Relaxed point defects in CdSb2O6 (P321)

Each is one defect in a periodic cell, named by the atoms that it adds and removes. Nearby atoms may have rearranged, and its site needn't be the most stable one. Unless it was free, the lattice is the bulk crystal's, which may come from another functional.

O in place of one Cd atom (Cd8O55Sb18, charge +1, atomic moments summing to 0.9 μB), loosely relaxed in r2SCAN:
81
Lattice="8.922 0 -4.8653 -4.461 7.7267 -4.8653 4.461 7.7267 4.8653" pbc="T T T"
O 4.434 4.251 -6.267
O 1.517 9.573 -6.193
O 6.081 12.296 -6.25
O 3.099 6.907 -6.08
O 5.838 6.898 -5.984
O 4.481 9.324 -6.029
O -0.303 6.973 -5.829
O 0.496 7.692 -4.891
Cd 6.171 10.516 -4.913
Cd 6.116 4.844 -4.846
Sb 4.361 7.718 -4.848
O -0.257 8.384 -4.004
O 7.541 0.825 -3.7
O 4.436 6.116 -3.696
O -3.037 8.482 -3.721
O 5.864 8.503 -3.739
O 3.078 8.564 -3.669
O 8.93 13.836 -3.724
O 8.577 8.675 -3.563
O 6.061 3.106 -3.508
O 3.243 3.656 -3.476
O -1.491 5.94 -3.492
O 1.505 5.863 -3.51
O 7.506 6.045 -3.485
O 1.66 10.918 -3.53
O 4.456 11.193 -3.487
O 7.664 11.41 -3.519
O 8.855 3.445 -3.446
O 5.965 13.712 -3.421
O 3.124 13.874 -3.188
Sb 0.04 5.103 -2.451
Sb -1.879 7.554 -2.451
Sb 7.164 7.723 -2.46
Sb 3.174 10.049 -2.457
Sb 8.926 10.291 -2.47
Sb 0.102 10.399 -2.512
Sb 7.56 2.336 -2.388
Sb 4.513 2.627 -2.378
Sb 8.932 5.148 -2.399
Sb 3.093 5.391 -2.44
Sb 4.558 12.815 -2.382
Sb 7.621 13.126 -2.416
O -1.316 9.305 -1.732
O -0.326 6.8 -1.467
O 1.5 9.501 -1.465
O -1.24 4.04 -1.372
O 4.428 4.345 -1.371
O 7.503 9.386 -1.397
O 10.418 9.486 -1.404
O -0.059 12.002 -1.401
O 2.98 1.78 -1.339
O 7.703 4.068 -1.314
O 1.581 4.63 -1.317
O 8.604 6.791 -1.346
O 3.262 11.777 -1.338
O 6.095 12.321 -1.327
O -0.013 1.587 -1.178
O 3.066 6.922 -1.158
O 11.984 6.891 -1.157
O 4.469 9.351 -1.151
O 1.407 14.68 -1.152
O 5.884 6.956 -1.14
Cd 1.578 2.903 0.031
Cd 6.174 4.954 -0.011
Cd 1.141 7.705 -0.038
Sb 4.443 7.733 -0.013
Sb 13.353 7.725 0
Cd 10.052 7.771 0.038
Cd 6.17 10.578 0.027
Cd 1.628 12.552 -0.022
O 4.479 6.13 1.177
O 3.06 8.527 1.151
O 5.853 8.539 1.152
O 3.28 3.674 1.285
O 1.58 10.807 1.328
O 1.501 5.936 1.374
O 4.417 11.124 1.378
O 8.604 8.668 1.482
Sb 3.109 5.405 2.409
Sb 3.105 10.053 2.423
Sb 7.086 7.88 2.491

O in place of one Cd atom (Cd8O55Sb18, charge -1, atomic moments summing to 0.9 μB), loosely relaxed in r2SCAN:
81
Lattice="8.922 0 -4.8653 -4.461 7.7267 -4.8653 4.461 7.7267 4.8653" pbc="T T T"
O 7.515 9.387 -6.36
O 4.413 4.249 -6.28
O 1.534 9.541 -6.246
O 6.06 12.325 -6.244
O 3.099 6.885 -6.083
O 5.837 6.914 -5.986
O 4.451 9.319 -6.031
Cd 6.094 4.851 -4.874
Sb 4.352 7.711 -4.852
Cd 6.105 10.556 -4.875
O 0.575 7.994 -4.283
O 5.873 8.49 -3.751
O 7.551 0.824 -3.727
O 4.44 6.102 -3.694
O -3.04 8.498 -3.702
O 8.919 13.836 -3.728
O 3.129 8.553 -3.614
O -0.349 8.674 -3.576
O 8.603 8.665 -3.56
O 7.688 11.397 -3.552
O 6.054 3.116 -3.534
O 8.883 3.432 -3.475
O 3.24 3.639 -3.482
O 1.545 5.859 -3.486
O -1.471 6.024 -3.451
O 7.502 6.035 -3.511
O 1.607 10.871 -3.494
O 4.419 11.2 -3.492
O 5.978 13.662 -3.511
Sb 7.168 7.72 -2.478
Sb 8.931 10.297 -2.487
Sb 7.561 2.332 -2.426
Sb 4.502 2.552 -2.418
Sb 0.043 5.15 -2.446
Sb 8.933 5.141 -2.433
Sb 3.112 5.361 -2.424
Sb -1.835 7.653 -2.391
Sb 3.156 10.074 -2.439
Sb 0.057 10.373 -2.428
Sb 4.476 12.901 -2.417
Sb 7.575 13.111 -2.442
O 3.022 1.669 -1.388
O -1.238 4.065 -1.377
O 7.698 4.059 -1.361
O 4.412 4.272 -1.367
O -0.302 6.819 -1.407
O 8.621 6.798 -1.401
O 7.494 9.392 -1.427
O 1.503 9.502 -1.402
O 10.426 9.498 -1.415
O 3.221 11.767 -1.363
O -0.055 12.03 -1.367
O 6.06 12.285 -1.408
O 4.109 14.49 -1.377
O 1.577 4.616 -1.306
O -0.015 1.61 -1.168
O 5.883 6.942 -1.183
O 11.986 6.912 -1.174
O 1.388 14.665 -1.174
O 3.099 6.895 -1.139
O 4.468 9.35 -1.134
Cd 1.659 2.848 -0.008
Cd 6.135 4.868 -0.028
Cd 1.192 7.714 -0.019
Sb 4.489 7.729 -0.002
Cd 10.076 7.732 0.007
Cd 6.162 10.59 0.009
Cd 1.69 12.614 -0.016
O 4.456 6.115 1.168
O 3.093 8.542 1.162
O 5.889 8.503 1.163
O 7.492 6.04 1.333
O 1.596 10.835 1.329
O 3.237 3.672 1.357
O 1.51 5.941 1.369
O 8.608 8.67 1.35
O 4.418 11.166 1.373
Sb 3.112 5.401 2.423
Sb 7.203 7.703 2.434
Sb 3.12 10.077 2.422
Sb 4.46 7.72 4.852

O in place of one Sb atom (Cd9O55Sb17, charge +1, atomic moments summing to 1.7 μB), loosely relaxed in r2SCAN:
81
Lattice="8.922 0 -4.8653 -4.461 7.7267 -4.8653 4.461 7.7267 4.8653" pbc="T T T"
O 4.389 4.29 -6.25
O 7.426 9.442 -6.279
O 7.702 4.049 -6.183
O 1.515 9.525 -6.189
O 3.056 6.911 -6.034
O 5.881 6.925 -5.978
O 4.444 9.276 -6.021
Cd 6.094 4.808 -4.87
Cd 1.121 7.704 -4.832
Sb 4.437 7.693 -4.841
Cd 6.143 10.48 -4.754
O 7.495 0.73 -3.738
O 4.441 6.095 -3.694
O -3.078 8.497 -3.709
O 5.809 8.523 -3.671
O 3.041 8.551 -3.704
O 8.938 13.834 -3.688
O 7.356 6.186 -3.586
O 8.558 8.76 -3.57
O 6.094 3.1 -3.453
O 3.223 3.681 -3.473
O 1.512 5.946 -3.46
O -1.436 6.054 -3.466
O -0.361 8.704 -3.516
O 1.542 10.897 -3.517
O 4.371 11.178 -3.503
O 7.684 11.431 -3.523
O 5.959 13.652 -3.532
O 8.911 3.268 -3.392
Sb 7.182 7.796 -2.455
Sb -0.049 10.343 -2.463
Sb 8.943 10.336 -2.456
Sb 7.559 2.172 -2.441
Sb 4.479 2.582 -2.431
Sb 0.01 5.175 -2.386
Sb 3.117 5.392 -2.402
Sb -1.769 7.731 -2.424
Sb 3.071 10.084 -2.443
Sb 4.462 12.877 -2.447
Sb 7.562 13.127 -2.448
O 8.982 4.503 -2.1
O 8.651 6.798 -1.561
O 3.048 1.671 -1.379
O 4.453 4.286 -1.375
O 10.094 4.428 -1.379
O -0.313 6.829 -1.358
O 7.502 9.446 -1.382
O 10.431 9.519 -1.394
O 1.454 9.552 -1.388
O 3.181 11.806 -1.389
O -0.193 12.048 -1.394
O 6.035 12.349 -1.383
O 4.138 14.511 -1.383
O 7.873 3.97 -1.334
O 1.595 4.646 -1.312
O 3.114 6.93 -1.155
O 4.441 9.381 -1.181
O 1.406 14.655 -1.202
O -0.028 1.596 -1.133
O 11.977 6.843 -1.123
O 5.939 6.984 -1.141
Cd 10.029 7.686 -0.077
Cd 1.653 2.837 -0.035
Cd 6.156 4.916 -0.034
Cd 1.163 7.737 0.035
Sb 4.498 7.786 -0.022
Cd 6.127 10.635 0.008
Cd 1.643 12.595 -0.021
Sb 0.009 15.412 -0.016
O 4.534 6.16 1.12
O 3.119 8.577 1.163
O 5.894 8.566 1.161
O 3.135 3.727 1.346
O 7.532 6.085 1.315
O 8.645 8.674 1.364
O 1.608 10.877 1.368
O 4.43 11.204 1.417
O 1.531 6.12 1.504
Sb 3.136 5.495 2.303
Sb 7.187 7.739 2.411
Sb 3.129 10.086 2.438

O in place of one Sb atom (Cd9O55Sb17, charge +3), loosely relaxed in r2SCAN:
81
Lattice="8.922 0 -4.8653 -4.461 7.7267 -4.8653 4.461 7.7267 4.8653" pbc="T T T"
O 4.524 7.691 -8.05
O 4.383 4.28 -6.189
O 7.489 9.391 -6.16
O 1.528 9.517 -6.191
O 3.044 6.947 -5.916
O 5.877 6.889 -5.94
O 4.527 9.347 -5.94
Cd 6.154 4.795 -4.832
Cd 1.091 7.724 -4.846
Sb 4.459 7.742 -4.768
Cd 6.105 10.685 -4.817
O 4.49 6.105 -3.681
O 3.044 8.544 -3.668
O 5.886 8.543 -3.679
O 7.853 0.839 -3.624
O 1.524 10.778 -3.554
O 8.705 14.101 -3.588
O 6.178 3.007 -3.513
O 3.294 3.666 -3.547
O 1.492 5.936 -3.472
O 7.528 6.038 -3.475
O -0.538 8.594 -3.491
O 8.586 8.733 -3.545
O 4.365 11.219 -3.454
O 7.675 11.547 -3.493
O 8.998 3.418 -3.376
O 5.901 13.761 -3.355
O -1.516 6.019 -3.317
Sb 4.538 2.591 -2.45
Sb 3.144 5.358 -2.453
Sb -0.022 10.26 -2.461
Sb 0.056 5.054 -2.424
Sb 8.991 5.194 -2.411
Sb 7.208 7.74 -2.447
Sb 3.067 10.083 -2.435
Sb 8.884 10.351 -2.449
Sb 4.367 12.901 -2.384
Sb 7.648 2.376 -2.298
Sb 7.465 13.129 -2.262
Sb -1.597 7.607 -2.123
O 3.013 1.691 -1.454
O 10.437 9.485 -1.47
O -0.044 12.018 -1.474
O 0.031 1.475 -1.386
O 4.465 4.273 -1.408
O 1.638 4.502 -1.412
O 8.701 6.859 -1.396
O 7.482 9.429 -1.401
O 1.451 9.456 -1.417
O 3.066 11.814 -1.376
O -1.142 3.896 -1.329
O 7.768 4.096 -1.305
O 10.627 4.799 -1.322
O 5.927 12.377 -1.268
O 3.925 14.522 -1.294
O 1.271 14.773 -1.276
O -0.202 6.638 -1.227
O 3.083 6.873 -1.188
O 5.916 6.938 -1.191
O 4.42 9.37 -1.186
Cd 1.562 2.776 -0.062
Sb 4.483 7.727 -0.103
Cd 6.141 4.851 -0.013
Cd 10.246 7.721 0
Cd 6.152 10.582 -0.003
Cd 1.554 12.74 0.005
Cd 1.209 7.766 0.053
O 4.492 6.115 1.092
O 3.09 8.526 1.098
O 5.864 8.544 1.089
O 3.161 3.559 1.303
O 1.542 5.916 1.296
O 7.48 6.093 1.325
O 8.712 8.688 1.321
O 1.51 10.929 1.308
O 4.365 11.176 1.283
Sb 3.153 5.297 2.241
Sb 7.226 7.808 2.271
Sb 3.021 10.09 2.26
O 3.289 7.043 3.511
O 4.446 7.735 3.93

O in place of one Sb atom (Cd9O55Sb17, charge -1, atomic moments summing to 1.7 μB), loosely relaxed in r2SCAN:
81
Lattice="8.922 0 -4.8653 -4.461 7.7267 -4.8653 4.461 7.7267 4.8653" pbc="T T T"
O 1.585 9.61 -6.254
O 7.659 4.042 -6.241
O 4.399 4.244 -6.233
O -0.294 6.793 -6.209
O 7.485 9.388 -6.247
O 5.829 6.965 -6.059
O 6.186 12.409 -6.143
O 3.065 6.9 -6.041
O 4.376 9.387 -5.991
Cd 6.145 4.889 -4.862
Sb -4.451 7.723 -4.865
Cd 1.177 7.773 -4.882
Sb 4.44 7.753 -4.88
Cd 6.067 10.634 -4.931
O 7.498 0.734 -3.718
O 4.415 6.139 -3.723
O -3.056 8.496 -3.691
O 3.054 8.526 -3.679
O 5.8 8.613 -3.724
O 8.898 13.81 -3.709
O 7.35 6.213 -3.644
O 6.039 3.136 -3.532
O 8.861 3.36 -3.489
O 3.22 3.671 -3.518
O 1.492 5.947 -3.496
O -1.446 6.032 -3.484
O -0.311 8.65 -3.502
O 8.602 8.638 -3.476
O 1.598 10.814 -3.5
O 4.388 11.18 -3.465
O 7.639 11.355 -3.477
O 5.953 13.637 -3.472
Sb 7.63 2.342 -2.563
Sb 4.491 2.586 -2.458
Sb 7.078 7.703 -2.512
Sb 0.002 5.133 -2.43
Sb 3.107 5.393 -2.444
Sb -1.749 7.714 -2.438
Sb 3.108 10.053 -2.415
Sb 0.016 10.284 -2.429
Sb 8.913 10.263 -2.423
Sb 4.456 12.867 -2.392
Sb 7.574 13.087 -2.428
O 8.45 5.277 -1.958
O 3.052 1.698 -1.381
O 4.424 4.295 -1.413
O 1.587 4.591 -1.391
O -0.323 6.771 -1.378
O 7.5 9.3 -1.354
O 10.415 9.446 -1.375
O 1.503 9.468 -1.365
O -0.004 11.996 -1.4
O 7.718 4.299 -1.268
O 8.376 6.556 -1.261
O 3.204 11.768 -1.335
O 6.043 12.321 -1.344
O 0.002 1.605 -1.173
O 5.799 6.941 -1.188
O 12.042 6.931 -1.176
O 4.45 9.339 -1.155
O 3.058 6.894 -1.141
O 1.443 14.675 -1.137
Cd 10.084 7.592 -0.079
Sb 4.453 7.729 0.012
Cd 6.13 10.565 0.007
Cd 1.641 12.572 0.022
Cd 1.607 2.931 0.089
Cd 6.023 4.884 0.082
Cd 1.123 7.619 0.067
O 4.507 6.15 1.197
O 5.893 8.518 1.157
O 3.076 8.561 1.155
O 3.291 3.657 1.332
O 1.638 5.935 1.364
O 7.48 6.05 1.424
O 8.659 8.637 1.37
O 1.567 10.821 1.391
O 4.396 11.164 1.375
Sb 3.117 5.379 2.418
Sb 7.187 7.741 2.449
Sb 3.11 10.052 2.448

O in place of one Sb atom (Cd9O55Sb17, charge -3), loosely relaxed in r2SCAN:
81
Lattice="8.922 0 -4.8653 -4.461 7.7267 -4.8653 4.461 7.7267 4.8653" pbc="T T T"
O 4.335 4.232 -6.22
O 1.48 9.481 -6.246
O 6.034 12.384 -6.176
O 2.989 6.9 -6.01
O 4.416 9.316 -6.004
O 5.78 6.756 -5.895
O 7.942 9.686 -5.658
Cd 6.122 4.865 -4.884
Sb 4.493 7.634 -4.877
Cd 6.114 10.511 -4.934
Cd 1.076 7.663 -4.833
O -1.021 5.826 -4.065
O -3.146 8.734 -3.828
O 7.456 0.828 -3.697
O 3.079 8.511 -3.745
O 8.87 13.867 -3.716
O 4.431 6.094 -3.572
O 5.832 8.512 -3.63
O 6.035 3.152 -3.468
O 8.812 3.506 -3.47
O 3.186 3.648 -3.469
O 1.599 5.907 -3.536
O 7.496 6.052 -3.45
O 1.495 10.741 -3.513
O 4.406 11.167 -3.548
O 7.62 11.424 -3.484
O 5.953 13.655 -3.514
O 8.643 8.57 -3.36
O -0.28 8.578 -3.257
Sb -0.033 5.123 -2.656
Sb 3.125 10.037 -2.498
Sb 8.869 10.302 -2.459
Sb 4.45 12.867 -2.46
Sb 7.58 2.319 -2.418
Sb 4.459 2.556 -2.447
Sb 8.91 5.159 -2.373
Sb 3.082 5.363 -2.386
O -1.118 7.734 -2.41
Sb 7.121 7.705 -2.397
Sb 7.568 13.139 -2.427
Sb 0.002 10.337 -2.228
O -0.259 6.876 -1.606
O -1.323 4.124 -1.519
O 3.187 11.757 -1.451
O 4.208 14.584 -1.523
O 3.04 1.652 -1.394
O 1.472 4.638 -1.387
O 7.435 9.399 -1.379
O 1.632 9.499 -1.36
O 10.379 9.554 -1.372
O 0.089 12.194 -1.443
O 6.006 12.337 -1.378
O 7.646 4.04 -1.324
O 4.334 4.216 -1.313
O 8.542 6.762 -1.28
O -0.114 1.647 -1.214
O 4.458 9.314 -1.196
O 1.383 14.701 -1.235
O 3.013 6.892 -1.125
O 5.827 6.895 -1.134
O 12.01 6.959 -1.149
Sb 0.047 0.086 0.031
Cd 1.645 2.891 -0.002
Cd 6.055 4.806 0.049
Sb 4.415 7.731 -0.011
Cd 10.093 7.731 -0.014
Cd 1.058 7.79 -0.026
Cd 6.126 10.59 -0.026
Cd 1.675 12.666 0.049
O 4.397 6.113 1.126
O 3.019 8.522 1.143
O 5.847 8.5 1.124
O 8.559 8.697 1.289
O 1.517 10.804 1.311
O 1.48 5.978 1.418
O 7.444 6.026 1.355
O 4.458 11.019 1.372
O 3.167 3.646 1.5
Sb 7.149 7.727 2.394
Sb 3.058 10.067 2.396
Sb 3.112 5.425 2.467

O in place of one Sb atom (Cd9O55Sb17, charge -5), loosely relaxed in r2SCAN:
81
Lattice="8.922 0 -4.8653 -4.461 7.7267 -4.8653 4.461 7.7267 4.8653" pbc="T T T"
Sb 4.517 7.811 -9.661
O 1.539 9.488 -6.307
O 7.552 3.922 -6.241
O 4.382 4.225 -6.198
O 6.002 12.433 -6.121
O 5.585 6.758 -5.973
O 4.394 9.371 -5.967
O 7.872 9.511 -6.003
O 2.887 6.926 -5.948
Cd 6.237 10.481 -4.998
Cd 6.187 4.986 -4.902
Sb 4.411 7.685 -4.865
Cd 0.959 7.746 -4.657
O -0.272 9.405 -4.053
O 7.431 0.824 -3.713
O -1.166 5.688 -3.721
O -1.02 7.136 -3.7
O 5.819 8.521 -3.661
O 3.049 8.58 -3.711
O 8.877 13.843 -3.716
O 4.377 6.142 -3.565
O -3.304 8.765 -3.645
O 6.075 3.177 -3.529
O 8.872 3.547 -3.492
O 3.27 3.657 -3.54
O 4.504 11.176 -3.485
O 7.64 11.429 -3.467
O 6.009 13.667 -3.462
O 8.561 8.628 -3.417
O 1.681 11.093 -3.36
O 1.505 5.908 -3.34
O 7.388 6.049 -3.341
Sb 7.625 2.345 -2.47
Sb 4.517 2.54 -2.489
Sb 3.148 10.109 -2.467
Sb -0.022 10.365 -2.47
Sb 8.913 5.201 -2.386
Sb 3.095 5.312 -2.37
Sb 7.093 7.742 -2.385
Sb 8.873 10.301 -2.437
Sb 4.516 12.873 -2.419
Sb 7.619 13.163 -2.36
Sb 0 5.069 -2.262
O 2.984 1.68 -1.556
O 1.58 9.489 -1.485
O 4.198 14.549 -1.464
O 4.422 4.206 -1.362
O 1.653 4.372 -1.351
O 7.41 9.426 -1.358
O 10.353 9.449 -1.409
O -0.013 12.135 -1.389
O 7.68 4.052 -1.347
O 8.515 6.801 -1.271
O 3.318 11.77 -1.313
O 6.068 12.326 -1.332
O -0.061 1.57 -1.247
O 4.448 9.308 -1.175
O 1.424 14.69 -1.165
O 3.012 6.829 -1.086
O 5.8 6.92 -1.131
O 12.017 6.989 -1.102
O -0.36 6.323 -0.934
Cd 0.895 7.834 -0.199
Cd 6.103 4.875 -0.031
Sb 4.382 7.721 0.005
Cd 10.096 7.674 -0.006
Cd 1.63 12.598 -0.012
Cd 1.904 2.694 0.111
Cd 6.078 10.603 0.062
O 2.976 8.539 1.104
O 5.853 8.484 1.115
O 4.435 6.176 1.213
O 8.605 8.656 1.275
O 1.519 10.798 1.332
O 7.502 6.017 1.357
O 3.102 3.866 1.484
O 1.463 6.129 1.515
O 4.427 11.075 1.459
Sb 7.167 7.7 2.389
Sb 3.059 10.011 2.415
Sb 3.088 5.491 2.516

O in place of one Sb atom (Cd9O55Sb17, charge +2, atomic moments summing to 0.9 μB), loosely relaxed in r2SCAN:
81
Lattice="8.922 0 -4.8653 -4.461 7.7267 -4.8653 4.461 7.7267 4.8653" pbc="T T T"
O 4.556 7.694 -8.122
O 4.389 4.273 -6.17
O 7.475 9.407 -6.184
O 1.514 9.514 -6.193
O 5.87 6.903 -5.946
O 3.055 6.951 -5.924
O 4.521 9.35 -5.947
Cd 1.094 7.732 -4.855
Cd 6.143 4.807 -4.802
Sb 4.464 7.748 -4.773
Cd 6.135 10.673 -4.8
O 4.485 6.106 -3.682
O 3.05 8.547 -3.671
O 5.891 8.541 -3.675
O 7.837 0.822 -3.629
O 1.539 10.777 -3.56
O 8.734 14.085 -3.576
O 6.148 2.994 -3.511
O 3.264 3.665 -3.531
O 1.508 5.972 -3.485
O 7.51 6.05 -3.454
O -0.533 8.617 -3.512
O 8.584 8.727 -3.526
O 4.388 11.195 -3.456
O 7.717 11.539 -3.49
O 8.955 3.423 -3.381
O -1.518 6.089 -3.37
O 5.934 13.738 -3.378
Sb 4.507 2.568 -2.452
Sb -0.018 10.261 -2.481
Sb 0.04 5.124 -2.448
Sb 8.968 5.184 -2.4
Sb 3.135 5.372 -2.445
Sb 7.206 7.748 -2.42
Sb 3.077 10.079 -2.429
Sb 8.913 10.339 -2.428
Sb 4.398 12.886 -2.402
Sb 7.632 2.37 -2.303
Sb 7.489 13.123 -2.263
Sb -1.622 7.638 -2.15
O -0.056 11.968 -1.474
O 3.017 1.658 -1.432
O 0.029 1.825 -1.365
O -1.241 4.07 -1.385
O 4.45 4.264 -1.413
O 1.613 4.558 -1.416
O 8.703 6.854 -1.38
O 1.455 9.448 -1.429
O 7.473 9.442 -1.39
O 10.448 9.494 -1.439
O 3.081 11.812 -1.395
O 7.726 4.093 -1.306
O 10.585 4.722 -1.339
O -0.194 6.713 -1.262
O 5.95 12.357 -1.281
O 3.99 14.503 -1.316
O 1.309 14.602 -1.32
O 3.083 6.89 -1.184
O 5.904 6.946 -1.176
O 4.42 9.366 -1.17
Cd 1.54 2.807 -0.085
Sb 4.471 7.729 -0.064
Cd 6.119 4.856 -0.002
Cd 10.288 7.724 -0.006
Cd 6.117 10.583 0.029
Cd 1.563 12.687 0.013
Cd 1.216 7.777 0.081
O 4.471 6.097 1.084
O 3.1 8.538 1.138
O 5.865 8.531 1.111
O 4.314 11.284 1.234
O 3.151 3.558 1.285
O 1.516 5.904 1.309
O 7.507 6.072 1.315
O 8.7 8.66 1.328
O 1.525 10.904 1.322
Sb 3.136 5.286 2.264
Sb 7.211 7.766 2.302
Sb 3.073 10.127 2.319
O 3.333 6.787 3.632
O 4.53 7.572 3.83

O in place of one Sb atom (Cd9O55Sb17, charge +4, atomic moments summing to 0.9 μB), loosely relaxed in r2SCAN:
81
Lattice="8.922 0 -4.8653 -4.461 7.7267 -4.8653 4.461 7.7267 4.8653" pbc="T T T"
O 3.253 8.419 -8.359
O 4.433 7.71 -8.215
O 4.387 4.286 -6.191
O 1.524 9.522 -6.187
O 7.519 9.401 -6.138
O 5.847 6.917 -6.014
O 4.521 9.333 -5.984
O 3.053 6.938 -5.95
Cd 6.169 4.798 -4.844
Cd 1.076 7.718 -4.844
Sb 4.465 7.737 -4.779
Cd 6.113 10.692 -4.831
O 4.502 6.1 -3.703
O 3.045 8.539 -3.7
O 5.891 8.546 -3.709
O 3.307 3.675 -3.565
O 8.582 8.733 -3.555
O 1.537 10.773 -3.556
O 8.719 14.125 -3.588
O 6.193 3.005 -3.499
O 1.501 5.945 -3.473
O 7.523 6.039 -3.486
O -0.52 8.605 -3.473
O 4.376 11.207 -3.465
O 7.672 11.561 -3.479
O 8.985 3.392 -3.36
O -1.493 6.03 -3.307
O 5.912 13.745 -3.335
Sb 4.526 2.594 -2.46
Sb 3.152 5.366 -2.462
Sb 7.2 7.748 -2.457
Sb 8.887 10.339 -2.454
Sb 0.07 5.056 -2.425
Sb 8.998 5.213 -2.432
Sb 3.08 10.065 -2.447
Sb 0 10.275 -2.444
Sb 4.351 12.887 -2.398
Sb 7.627 2.459 -2.227
Sb 7.406 13.069 -2.198
Sb -1.546 7.613 -2.094
O 3.016 1.692 -1.457
O 10.434 9.491 -1.463
O -0.027 12.034 -1.458
O 4.473 4.276 -1.419
O 1.653 4.493 -1.429
O 8.694 6.867 -1.419
O 7.474 9.437 -1.409
O 1.472 9.451 -1.417
O 3.068 11.797 -1.395
O -0.008 1.474 -1.303
O -1.124 3.887 -1.324
O 7.784 4.155 -1.268
O 10.622 4.812 -1.326
O 3.911 14.508 -1.302
O 1.261 14.793 -1.275
O -0.185 6.615 -1.191
O 3.089 6.877 -1.198
O 5.921 6.944 -1.194
O 4.431 9.363 -1.195
O 5.876 12.356 -1.225
Cd 1.604 2.806 -0.058
Sb 4.486 7.727 -0.107
Cd 6.114 4.86 0.007
Cd 10.191 7.689 -0.035
Cd 6.146 10.556 0.024
Cd 1.625 12.724 -0.011
Cd 1.227 7.773 0.063
O 4.494 6.124 1.096
O 3.1 8.527 1.107
O 5.852 8.544 1.107
O 3.175 3.564 1.321
O 1.552 5.901 1.281
O 7.49 6.1 1.308
O 8.722 8.686 1.316
O 1.508 10.937 1.312
O 4.353 11.183 1.279
Sb 3.166 5.306 2.254
Sb 7.231 7.812 2.264
Sb 3.02 10.091 2.262
O 3.27 7.044 3.52
O 4.459 7.743 3.922

O in place of one Sb atom (Cd9O55Sb17, charge -2, atomic moments summing to 0.9 μB), loosely relaxed in r2SCAN:
81
Lattice="8.922 0 -4.8653 -4.461 7.7267 -4.8653 4.461 7.7267 4.8653" pbc="T T T"
O 4.332 4.233 -6.23
O 1.487 9.492 -6.242
O 6.038 12.372 -6.19
O 3.013 6.891 -6.024
O 4.414 9.321 -6.003
O 5.807 6.765 -5.887
O 7.766 9.551 -5.885
Cd 6.102 4.866 -4.873
Sb 4.506 7.644 -4.884
Cd 1.15 7.659 -4.888
Cd 6.092 10.532 -4.91
O -1.164 5.944 -3.853
O -3.123 8.705 -3.832
O 7.465 0.833 -3.705
O 3.079 8.51 -3.735
O 8.868 13.856 -3.727
O 4.416 6.099 -3.586
O 5.827 8.526 -3.628
O 6.03 3.149 -3.47
O 8.817 3.503 -3.477
O 3.17 3.647 -3.457
O 1.559 5.903 -3.525
O 7.503 6.057 -3.466
O 1.506 10.752 -3.516
O 4.384 11.165 -3.533
O 7.635 11.403 -3.513
O 5.946 13.655 -3.511
O 8.616 8.613 -3.428
O -0.238 8.551 -3.299
Sb -0.023 5.114 -2.592
Sb 3.118 10.031 -2.478
Sb 8.877 10.302 -2.453
Sb 4.447 12.862 -2.458
Sb 7.582 2.324 -2.423
Sb 4.457 2.559 -2.439
Sb 8.911 5.158 -2.383
Sb 3.084 5.37 -2.388
O -1.072 7.737 -2.435
Sb 7.131 7.71 -2.416
Sb 7.569 13.128 -2.445
Sb -0.001 10.352 -2.283
O -0.237 6.914 -1.579
O -1.303 4.111 -1.475
O 4.173 14.537 -1.455
O 3.045 1.648 -1.377
O 1.48 4.654 -1.358
O 7.453 9.39 -1.378
O 1.579 9.51 -1.357
O 10.384 9.54 -1.38
O 3.179 11.764 -1.426
O 0.023 12.13 -1.385
O 6.012 12.326 -1.389
O 7.654 4.044 -1.329
O 4.337 4.226 -1.317
O 8.562 6.778 -1.309
O -0.088 1.645 -1.229
O 12.011 6.957 -1.151
O 4.446 9.321 -1.179
O 1.376 14.673 -1.236
O 3.025 6.898 -1.122
O 5.839 6.903 -1.142
Sb 0.049 0.079 0.029
Cd 1.643 2.875 0.006
Cd 6.072 4.821 0.029
Sb 4.438 7.726 -0.005
Cd 10.093 7.731 -0.009
Cd 1.124 7.784 0.02
Cd 6.133 10.585 -0.025
Cd 1.669 12.658 0.039
O 4.414 6.111 1.143
O 3.044 8.531 1.146
O 5.858 8.509 1.132
O 8.575 8.68 1.321
O 1.529 10.814 1.32
O 4.416 11.083 1.338
O 1.487 5.976 1.413
O 7.456 6.033 1.358
O 3.19 3.663 1.457
Sb 7.152 7.723 2.412
Sb 3.064 10.068 2.403
Sb 3.109 5.428 2.467
